Relaxed structures: P213 FeSi(110) on F-43m ZnSe(110)

3 cells of FeSi(110) on 4 of ZnSe(110), with [1-11] along [1-10]; the film is strained by +4.8% and +4.8% in the plane and −2.6% along its normal. The learned potential PET-MAD placed the film on the substrate, for up to three pairs of terminations. DFT then relaxed up to 6 Å on each side of the interface, with the rest of the substrate held and the rest of the film rigid, and the same atoms of each slab alone.

The interface (96 Fe, 40 Se, 96 Si and 40 Zn atoms), relaxed in r2SCAN+rVV10:
272
Lattice="7.9828 0 0 0 11.2894 0 0 0 57.6" pbc="T T F"
Se 3.988 4.357 7.207
Se 7.98 4.357 7.207
Se 3.988 10.001 7.207
Se 7.98 10.001 7.207
Zn 1.991 3.236 7.839
Zn 5.983 3.236 7.839
Zn 1.991 8.88 7.839
Zn 5.983 8.88 7.839
Zn 0.001 5.633 9.276
Zn 3.992 5.633 9.276
Zn 0.001 11.277 9.276
Zn 3.992 11.277 9.276
Se 1.995 1.408 9.377
Se 5.987 1.408 9.377
Se 1.995 7.052 9.377
Se 5.987 7.052 9.377
Se 0.001 4.252 11.332
Se 3.992 4.252 11.332
Se 0.001 9.897 11.332
Se 3.992 9.897 11.332
Zn 1.997 2.833 11.375
Zn 5.989 2.833 11.375
Zn 1.997 8.478 11.375
Zn 5.989 8.478 11.375
Zn 0 0 13.345
Zn 3.991 0 13.345
Se 1.996 1.411 13.345
Se 5.987 1.411 13.345
Zn 0 5.645 13.345
Zn 3.991 5.645 13.345
Se 1.996 7.056 13.345
Se 5.987 7.056 13.345
Zn 1.996 2.822 15.341
Zn 5.987 2.822 15.341
Se 0 4.234 15.341
Se 3.991 4.234 15.341
Zn 1.996 8.467 15.341
Zn 5.987 8.467 15.341
Se 0 9.878 15.341
Se 3.991 9.878 15.341
Zn 0 0 17.337
Zn 3.991 0 17.337
Se 1.996 1.411 17.337
Se 5.987 1.411 17.337
Zn 0 5.645 17.337
Zn 3.991 5.645 17.337
Se 1.996 7.056 17.337
Se 5.987 7.056 17.337
Zn 1.996 2.822 19.332
Zn 5.987 2.822 19.332
Se 0 4.234 19.332
Se 3.991 4.234 19.332
Zn 1.996 8.467 19.332
Zn 5.987 8.467 19.332
Se 0 9.878 19.332
Se 3.991 9.878 19.332
Se 5.961 1.353 21.233
Se 1.991 1.36 21.299
Zn 0.03 5.695 21.32
Se 5.964 6.995 21.256
Zn 3.936 5.598 21.372
Se 2.005 7.104 21.381
Zn 3.973 11.244 21.361
Zn 7.968 11.249 21.374
Zn 5.86 2.988 22.992
Zn 6.067 8.56 23.063
Zn 2.06 2.891 23.161
Se 0.029 4.194 23.269
Zn 1.979 8.579 23.341
Se 3.946 4.352 23.441
Se 4.056 9.857 23.39
Se 7.971 9.95 23.43
Se 6.37 1.485 24.862
Se 6.151 6.723 24.901
Se 2.49 1.438 25.225
Zn 4.433 11.179 25.505
Zn 7.246 4.064 25.598
Se 1.595 7.479 25.635
Zn 7.04 10.549 26.068
Zn 4.07 6.914 26.158
Si 1.4 0.144 26.744
Si 4.279 4.137 26.749
Si 6.818 8.008 26.766
Si 5.997 1.818 27.241
Fe 6.138 5.597 27.195
Fe 0.959 9.255 27.195
Fe 3.652 1.992 27.298
Si 0.587 5.492 27.441
Si 3.323 9.452 27.355
Fe 2.312 7.104 27.936
Fe 5.027 10.892 27.897
Fe 7.672 3.366 27.977
Fe 2.409 4.244 28.099
Fe 5.043 8.037 28.143
Fe 7.694 0.442 28.157
Si 1.57 2.12 28.604
Si 4.195 5.885 28.692
Fe 7.686 7.381 28.74
Fe 5.076 3.681 28.785
Si 6.84 9.63 28.756
Fe 2.363 11.185 28.761
Si 4.237 1.224 29.316
Si 6.88 5.02 29.32
Si 1.546 8.751 29.326
Si 6.923 2.16 29.711
Si 1.606 5.945 29.732
Si 4.244 9.714 29.707
Si 0.611 0.002 30.277
Fe 0.943 3.731 30.285
Si 3.271 3.743 30.259
Fe 3.561 7.497 30.3
Si 5.916 7.503 30.27
Fe 6.236 11.271 30.307
Fe 2.375 1.415 30.965
Fe 5.028 5.173 30.973
Fe 7.691 8.933 30.964
Fe 5.026 2.362 31.101
Fe 7.678 6.132 31.104
Fe 2.351 9.891 31.102
Si 4.239 0.223 31.777
Fe 7.691 1.795 31.798
Si 6.91 3.991 31.772
Fe 2.367 5.544 31.8
Si 1.582 7.747 31.783
Fe 5.021 9.313 31.791
Si 1.578 3.094 32.344
Si 4.239 6.857 32.344
Si 6.9 10.62 32.344
Si 1.543 0.298 32.755
Si 4.204 4.061 32.755
Si 6.865 7.824 32.755
Fe 3.619 1.854 33.306
Si 5.939 1.867 33.309
Si 0.617 5.63 33.309
Fe 6.28 5.617 33.306
Fe 0.958 9.38 33.306
Si 3.278 9.393 33.309
Fe 7.701 3.279 34.007
Fe 2.38 7.042 34.007
Fe 5.04 10.805 34.007
Fe 7.664 0.482 34.123
Fe 2.342 4.245 34.123
Fe 5.003 8.009 34.123
Si 1.595 2.11 34.818
Fe 5.019 3.685 34.823
Si 4.256 5.873 34.818
Fe 7.679 7.448 34.823
Si 6.917 9.636 34.818
Fe 2.358 11.211 34.823
Si 4.239 1.213 35.374
Si 6.9 4.976 35.374
Si 1.578 8.739 35.374
Si 6.865 2.179 35.785
Si 1.543 5.943 35.785
Si 4.204 9.706 35.785
Fe 0.958 3.736 36.336
Si 3.278 3.749 36.339
Fe 3.619 7.499 36.336
Si 5.939 7.512 36.339
Si 0.617 11.275 36.339
Fe 6.28 11.262 36.336
Fe 2.38 1.398 37.037
Fe 5.04 5.161 37.037
Fe 7.701 8.924 37.037
Fe 5.003 2.364 37.153
Fe 7.664 6.127 37.153
Fe 2.342 9.89 37.153
Si 4.256 0.228 37.848
Si 6.917 3.991 37.848
Si 1.595 7.754 37.848
Fe 7.679 1.803 37.853
Fe 2.358 5.566 37.853
Fe 5.019 9.329 37.853
Si 1.578 3.094 38.404
Si 4.239 6.857 38.404
Si 6.9 10.62 38.404
Si 1.543 0.298 38.816
Si 4.204 4.061 38.816
Si 6.865 7.824 38.816
Fe 3.619 1.854 39.366
Si 5.939 1.867 39.369
Si 0.617 5.63 39.369
Fe 6.28 5.617 39.366
Fe 0.958 9.38 39.366
Si 3.278 9.393 39.369
Fe 7.701 3.279 40.067
Fe 2.38 7.042 40.067
Fe 5.04 10.805 40.067
Fe 7.664 0.482 40.183
Fe 2.342 4.245 40.183
Fe 5.003 8.009 40.183
Si 1.595 2.11 40.878
Fe 5.019 3.685 40.883
Si 4.256 5.873 40.878
Fe 7.679 7.448 40.883
Si 6.917 9.636 40.878
Fe 2.358 11.211 40.883
Si 4.239 1.213 41.434
Si 6.9 4.976 41.434
Si 1.578 8.739 41.434
Si 6.865 2.179 41.846
Si 1.543 5.943 41.846
Si 4.204 9.706 41.846
Fe 0.958 3.736 42.396
Si 3.278 3.749 42.399
Fe 3.619 7.499 42.396
Si 5.939 7.512 42.399
Si 0.617 11.275 42.399
Fe 6.28 11.262 42.396
Fe 2.38 1.398 43.097
Fe 5.04 5.161 43.097
Fe 7.701 8.924 43.097
Fe 5.003 2.364 43.213
Fe 7.664 6.127 43.213
Fe 2.342 9.89 43.213
Si 4.256 0.228 43.908
Fe 7.679 1.803 43.913
Si 6.917 3.991 43.908
Fe 2.358 5.566 43.913
Si 1.595 7.754 43.908
Fe 5.019 9.329 43.913
Si 1.578 3.094 44.464
Si 4.239 6.857 44.464
Si 6.9 10.62 44.464
Si 1.543 0.298 44.876
Si 4.204 4.061 44.876
Si 6.865 7.824 44.876
Fe 3.61 1.859 45.418
Si 5.932 1.86 45.417
Si 0.61 5.623 45.417
Fe 6.271 5.622 45.418
Fe 0.949 9.386 45.418
Si 3.271 9.387 45.417
Fe 7.69 3.293 46.087
Fe 2.368 7.057 46.087
Fe 5.029 10.82 46.087
Fe 7.671 0.48 46.231
Fe 2.349 4.243 46.231
Fe 5.01 8.006 46.231
Si 1.611 2.108 46.947
Si 4.271 5.871 46.947
Si 6.932 9.635 46.947
Fe 5.005 3.676 46.95
Fe 7.666 7.439 46.95
Fe 2.344 11.202 46.95
Si 4.219 1.262 47.488
Si 6.88 5.025 47.488
Si 1.558 8.788 47.488
Si 6.887 2.164 47.847
Si 1.565 5.927 47.847
Si 4.226 9.69 47.847
Fe 6.215 0.009 48.373
Fe 0.894 3.772 48.373
Fe 3.554 7.536 48.373
Si 3.318 3.699 48.632
Si 5.979 7.462 48.632
Si 0.657 11.225 48.632
Fe 2.377 1.464 49.118
Fe 5.038 5.227 49.118
Fe 7.699 8.991 49.118
Fe 5.107 2.319 49.251
Fe 7.768 6.082 49.251
Fe 2.446 9.845 49.251
Si 4.203 0.133 49.794
Si 6.864 3.896 49.794
Si 1.542 7.659 49.794
Fe 7.717 1.717 49.857
Fe 2.395 5.48 49.857
Fe 5.056 9.243 49.857
Si 1.518 3.24 50.428
Si 4.179 7.004 50.428
Si 6.84 10.767 50.428

The strained slab of P213 FeSi(110) alone (96 Fe and 96 Si atoms), relaxed in r2SCAN+rVV10:
192
Lattice="7.9828 0 0 0 11.2894 0 0 0 38.4" pbc="T T F"
Si 1.811 0.265 7.336
Si 4.472 4.029 7.336
Si 7.133 7.792 7.336
Fe 3.543 1.865 7.936
Fe 6.204 5.628 7.936
Fe 0.882 9.391 7.936
Si 5.872 1.743 7.959
Si 0.55 5.507 7.959
Si 3.211 9.27 7.959
Fe 7.615 3.323 8.542
Fe 2.293 7.086 8.542
Fe 4.954 10.849 8.542
Fe 7.739 0.46 8.652
Fe 2.417 4.223 8.652
Fe 5.078 7.987 8.652
Si 1.519 2.099 9.177
Si 4.18 5.862 9.177
Si 6.841 9.625 9.177
Fe 5.066 3.636 9.433
Fe 7.727 7.399 9.433
Fe 2.405 11.162 9.433
Si 4.222 1.226 9.949
Si 6.883 4.989 9.949
Si 1.562 8.752 9.949
Si 6.895 2.165 10.305
Si 1.573 5.928 10.305
Si 4.234 9.691 10.305
Fe 0.941 3.717 10.843
Fe 3.602 7.48 10.843
Fe 6.263 11.243 10.843
Si 3.26 3.74 10.851
Si 5.921 7.503 10.851
Si 0.599 11.266 10.851
Fe 2.361 1.403 11.565
Fe 5.022 5.167 11.565
Fe 7.683 8.93 11.565
Fe 5.023 2.353 11.72
Fe 7.684 6.116 11.72
Fe 2.362 9.879 11.72
Si 4.237 0.211 12.375
Fe 7.69 1.779 12.38
Si 6.898 3.974 12.375
Fe 2.368 5.542 12.38
Si 1.576 7.738 12.375
Fe 5.029 9.305 12.38
Si 1.574 3.084 12.934
Si 4.235 6.847 12.934
Si 6.896 10.61 12.934
Si 1.539 0.288 13.346
Si 4.2 4.051 13.346
Si 6.861 7.814 13.346
Fe 3.615 1.844 13.896
Si 5.935 1.857 13.899
Si 0.613 5.62 13.899
Fe 6.276 5.607 13.896
Fe 0.954 9.37 13.896
Si 3.274 9.383 13.899
Fe 7.697 3.269 14.597
Fe 2.376 7.032 14.597
Fe 5.037 10.795 14.597
Fe 7.66 0.472 14.713
Fe 2.338 4.235 14.713
Fe 4.999 7.998 14.713
Si 1.591 2.099 15.408
Fe 5.015 3.675 15.413
Si 4.252 5.863 15.408
Fe 7.676 7.438 15.413
Si 6.913 9.626 15.408
Fe 2.354 11.201 15.413
Si 4.235 1.202 15.964
Si 6.896 4.966 15.964
Si 1.574 8.729 15.964
Si 6.861 2.169 16.376
Si 1.539 5.932 16.376
Si 4.2 9.695 16.376
Fe 0.954 3.725 16.926
Si 3.274 3.738 16.929
Fe 3.615 7.489 16.926
Si 5.935 7.502 16.929
Si 0.613 11.265 16.929
Fe 6.276 11.252 16.926
Fe 2.376 1.387 17.628
Fe 5.037 5.151 17.628
Fe 7.697 8.914 17.628
Fe 4.999 2.354 17.743
Fe 7.66 6.117 17.743
Fe 2.338 9.88 17.743
Si 4.252 0.218 18.438
Fe 7.676 1.793 18.443
Si 6.913 3.981 18.438
Fe 2.354 5.556 18.443
Si 1.591 7.744 18.438
Fe 5.015 9.319 18.443
Si 1.574 3.084 18.994
Si 4.235 6.847 18.994
Si 6.896 10.61 18.994
Si 1.539 0.288 19.406
Si 4.2 4.051 19.406
Si 6.861 7.814 19.406
Fe 3.615 1.844 19.956
Si 5.935 1.857 19.959
Si 0.613 5.62 19.959
Fe 6.276 5.607 19.956
Fe 0.954 9.37 19.956
Si 3.274 9.383 19.959
Fe 7.697 3.269 20.657
Fe 2.376 7.032 20.657
Fe 5.037 10.795 20.657
Fe 7.66 0.472 20.773
Fe 2.338 4.235 20.773
Fe 4.999 7.998 20.773
Si 1.591 2.099 21.468
Fe 5.015 3.675 21.473
Si 4.252 5.863 21.468
Fe 7.676 7.438 21.473
Si 6.913 9.626 21.468
Fe 2.354 11.201 21.473
Si 4.235 1.202 22.024
Si 6.896 4.966 22.024
Si 1.574 8.729 22.024
Si 6.861 2.169 22.436
Si 1.539 5.932 22.436
Si 4.2 9.695 22.436
Fe 0.954 3.725 22.986
Si 3.274 3.738 22.989
Fe 3.615 7.489 22.986
Si 5.935 7.502 22.989
Si 0.613 11.265 22.989
Fe 6.276 11.252 22.986
Fe 2.376 1.387 23.688
Fe 5.037 5.151 23.688
Fe 7.697 8.914 23.688
Fe 4.999 2.354 23.803
Fe 7.66 6.117 23.803
Fe 2.338 9.88 23.803
Si 4.252 0.218 24.498
Fe 7.676 1.793 24.503
Si 6.913 3.981 24.498
Fe 2.354 5.556 24.503
Si 1.591 7.744 24.498
Fe 5.015 9.319 24.503
Si 1.574 3.084 25.054
Si 4.235 6.847 25.054
Si 6.896 10.61 25.054
Si 1.539 0.288 25.466
Si 4.2 4.051 25.466
Si 6.861 7.814 25.466
Fe 3.606 1.849 26.008
Si 5.928 1.85 26.007
Si 0.606 5.613 26.007
Fe 6.267 5.612 26.008
Fe 0.945 9.375 26.008
Si 3.267 9.376 26.007
Fe 7.686 3.283 26.677
Fe 2.365 7.046 26.677
Fe 5.025 10.809 26.677
Fe 7.667 0.47 26.821
Fe 2.345 4.233 26.821
Fe 5.006 7.996 26.821
Si 1.607 2.098 27.537
Fe 5.001 3.666 27.54
Si 4.268 5.861 27.537
Fe 7.662 7.429 27.54
Si 6.928 9.624 27.537
Fe 2.34 11.192 27.54
Si 4.215 1.252 28.078
Si 6.876 5.015 28.078
Si 1.554 8.778 28.078
Si 6.884 2.154 28.437
Si 1.562 5.917 28.437
Si 4.223 9.68 28.437
Fe 6.212 -0.001 28.964
Fe 0.89 3.762 28.964
Fe 3.551 7.525 28.964
Si 3.314 3.688 29.222
Si 5.975 7.451 29.222
Si 0.653 11.215 29.222
Fe 2.373 1.454 29.709
Fe 5.034 5.217 29.709
Fe 7.695 8.98 29.709
Fe 5.103 2.309 29.841
Fe 7.764 6.072 29.841
Fe 2.442 9.835 29.841
Si 4.199 0.123 30.384
Fe 7.713 1.707 30.448
Si 6.86 3.886 30.384
Fe 2.391 5.47 30.448
Si 1.538 7.649 30.384
Fe 5.052 9.233 30.448
Si 1.514 3.23 31.018
Si 4.175 6.993 31.018
Si 6.836 10.757 31.018
